Relaxed surfaces of FeMn2Rh3 (P-3m1)

Miller indices refer to the conventional cell with roughly a = 4.3 Å, c = 5.2 Å. A slab's termination, or an adsorbate's site, needn't be the most stable one. Unless it was free, the lattice is the bulk crystal's, which may come from another functional.

A (10-12) slab (5 Fe, 10 Mn and 15 Rh atoms, net moment 70 μB), relaxed in r2SCAN:
30
Lattice="4.2693 0 0 0 9.0601 0 0 0 22.9428" pbc="T T F"
Mn 2.135 3.061 7.109
Mn 2.135 9.046 7.15
Rh 0 1.553 7.267
Rh 0 4.579 7.299
Fe 2.135 6.04 7.305
Rh 0 7.484 7.257
Mn 0 0 9.3
Rh 2.135 1.537 9.34
Fe 0 3.024 9.32
Rh 2.135 4.505 9.31
Rh 2.135 7.571 9.344
Mn 0 6.061 9.381
Rh 0 1.487 11.44
Fe 2.135 0.007 11.471
Mn 2.135 3.031 11.481
Rh 0 4.537 11.471
Mn 2.135 6.043 11.462
Rh 0 7.587 11.503
Mn 0 0.015 13.643
Rh 2.135 1.503 13.599
Mn 0 3.013 13.562
Rh 2.135 4.569 13.633
Fe 0 6.051 13.623
Rh 2.135 7.537 13.602
Fe 2.135 3.034 15.638
Rh 0 4.495 15.644
Rh 0 1.59 15.686
Rh 0 7.521 15.676
Mn 2.135 0.028 15.792
Mn 2.135 6.014 15.833

A (11-20) slab (5 Fe, 10 Mn and 15 Rh atoms, net moment 69.3 μB), relaxed in r2SCAN:
30
Lattice="5.2349 0 0 0 7.3946 0 0 0 22.8786" pbc="T T F"
Mn 1.762 1.234 7.108
Mn 3.473 6.161 7.108
Rh 2.617 3.697 7.245
Rh 4.409 1.268 7.257
Fe 0 3.697 7.262
Rh 0.826 6.127 7.257
Fe 0 0 9.286
Rh 2.617 0 9.283
Rh 0.849 2.457 9.312
Mn 3.468 2.459 9.312
Mn 1.767 4.936 9.312
Rh 4.386 4.938 9.312
Mn 1.774 1.215 11.439
Rh 4.404 1.237 11.439
Fe 0 3.697 11.439
Rh 2.617 3.697 11.439
Rh 0.831 6.158 11.439
Mn 3.461 6.18 11.439
Fe 0 0 13.593
Rh 2.617 0 13.596
Rh 0.849 2.457 13.567
Mn 3.468 2.459 13.567
Mn 1.767 4.936 13.567
Rh 4.386 4.938 13.567
Rh 4.409 1.268 15.621
Fe 0 3.697 15.616
Rh 2.617 3.697 15.634
Rh 0.826 6.127 15.621
Mn 1.762 1.234 15.77
Mn 3.473 6.161 15.77

A (10-10) slab (3 Fe, 6 Mn and 9 Rh atoms, net moment 42.3 μB), relaxed in r2SCAN:
18
Lattice="4.2693 0 0 0 5.2349 0 0 0 24.1995" pbc="T T F"
Mn 0 3.514 7.163
Rh 0 0.864 7.286
Fe 2.135 0.009 8.413
Rh 2.135 2.634 8.378
Mn 0 1.772 9.634
Rh 0 4.393 9.636
Rh 2.135 0.831 10.872
Mn 2.135 3.458 10.853
Fe 0 0 12.1
Rh 0 2.617 12.1
Mn 2.135 1.777 13.347
Rh 2.135 4.404 13.328
Rh 0 0.842 14.563
Mn 0 3.463 14.566
Rh 2.135 2.6 15.822
Fe 2.135 5.226 15.786
Rh 0 4.371 16.913
Mn 0 1.721 17.036

A (0001) slab (4 Fe, 8 Mn and 12 Rh atoms, net moment 56.3 μB), relaxed in r2SCAN:
24
Lattice="4.2693 0 0 0 7.3946 0 0 0 24.8099" pbc="T T F"
Rh 0 0.021 7.424
Mn 2.135 1.394 7.999
Mn 0 4.859 8.036
Rh 2.135 6.199 8.918
Rh 0 2.465 9.019
Fe 2.135 3.728 9.726
Fe 0 7.385 9.831
Rh 2.135 1.24 10.624
Rh 0 4.931 10.62
Mn 2.135 6.166 11.534
Mn 0 2.465 11.567
Rh 2.135 3.707 12.374
Rh 0 7.385 12.436
Mn 2.135 1.233 13.243
Mn 0 4.926 13.275
Rh 0 2.458 14.186
Rh 2.135 6.161 14.189
Fe 2.135 3.707 14.979
Fe 0 7.364 15.084
Rh 2.135 1.232 15.791
Rh 0 4.893 15.892
Mn 0 2.303 16.811
Mn 2.135 6.233 16.773
Rh 2.135 3.677 17.386

A (10-13) slab (14 Fe, 28 Mn and 42 Rh atoms, net moment 195 μB), relaxed in r2SCAN:
84
Lattice="8.5386 0 0 2.1346 12.2652 0 0 0 25.3864" pbc="T T F"
Rh 8.539 1.248 7.369
Mn 2.214 2.606 7.44
Mn 6.326 2.607 7.445
Rh 8.539 4.089 7.819
Rh 4.269 4.161 7.848
Fe 2.108 5.546 8.071
Fe 6.432 5.547 8.075
Rh 4.271 6.987 8.282
Rh 8.538 6.986 8.273
Mn 2.133 8.538 8.429
Mn 6.407 8.534 8.436
Rh 4.272 10.06 8.811
Rh 8.536 10.058 8.817
Mn 6.406 11.616 8.88
Mn 2.133 11.519 8.971
Rh 2.125 0.774 9.304
Rh 6.414 0.775 9.308
Fe 4.27 2.209 9.493
Fe 8.537 2.248 9.578
Rh 2.14 3.7 9.797
Rh 6.399 3.701 9.801
Mn 4.269 5.224 10.135
Mn 8.538 5.212 10.119
Rh 2.132 6.707 10.344
Rh 6.407 6.704 10.348
Mn 4.273 8.183 10.554
Mn 8.535 8.182 10.551
Rh 6.405 9.694 10.847
Rh 2.134 9.674 10.865
Fe 4.273 11.156 11.08
Fe 8.535 11.161 11.086
Rh 4.271 0.359 11.312
Rh 8.537 0.351 11.35
Mn 2.137 1.86 11.658
Mn 6.402 1.862 11.671
Rh 4.271 3.347 11.902
Rh 8.538 3.357 11.928
Mn 2.137 4.833 12.173
Mn 6.402 4.825 12.186
Rh 4.271 6.349 12.476
Rh 8.537 6.346 12.473
Fe 2.135 7.812 12.693
Fe 6.404 7.812 12.693
Rh 4.271 9.278 12.913
Rh 8.536 9.276 12.91
Mn 2.132 10.791 13.213
Mn 6.406 10.799 13.2
Rh 2.135 0.002 13.458
Rh 6.403 0.012 13.484
Mn 4.271 1.497 13.715
Mn 8.536 1.499 13.728
Rh 2.136 3.008 14.036
Rh 6.403 3.001 14.075
Fe 4.272 4.463 14.301
Fe 8.535 4.469 14.306
Rh 6.403 5.93 14.54
Rh 2.135 5.951 14.521
Mn 4.273 7.443 14.835
Mn 8.535 7.441 14.832
Rh 2.138 8.917 15.042
Rh 6.401 8.92 15.038
Mn 4.269 10.413 15.267
Mn 8.538 10.401 15.251
Rh 2.13 11.924 15.589
Rh 6.409 11.924 15.585
Fe 2.136 1.111 15.809
Fe 6.403 1.151 15.894
Rh 4.259 2.585 16.079
Rh 8.548 2.586 16.082
Mn 2.137 4.106 16.415
Mn 6.402 4.009 16.507
Rh 4.272 5.566 16.569
Rh 8.536 5.565 16.575
Mn 2.137 7.087 16.958
Mn 6.401 7.091 16.95
Rh 4.27 8.638 17.114
Rh 8.537 8.637 17.105
Fe 2.162 10.078 17.315
Fe 6.376 10.077 17.312
Rh 8.539 11.464 17.538
Rh 4.269 11.536 17.567
Mn 4.347 0.753 17.941
Mn 8.459 0.753 17.946
Rh 2.134 2.111 18.017
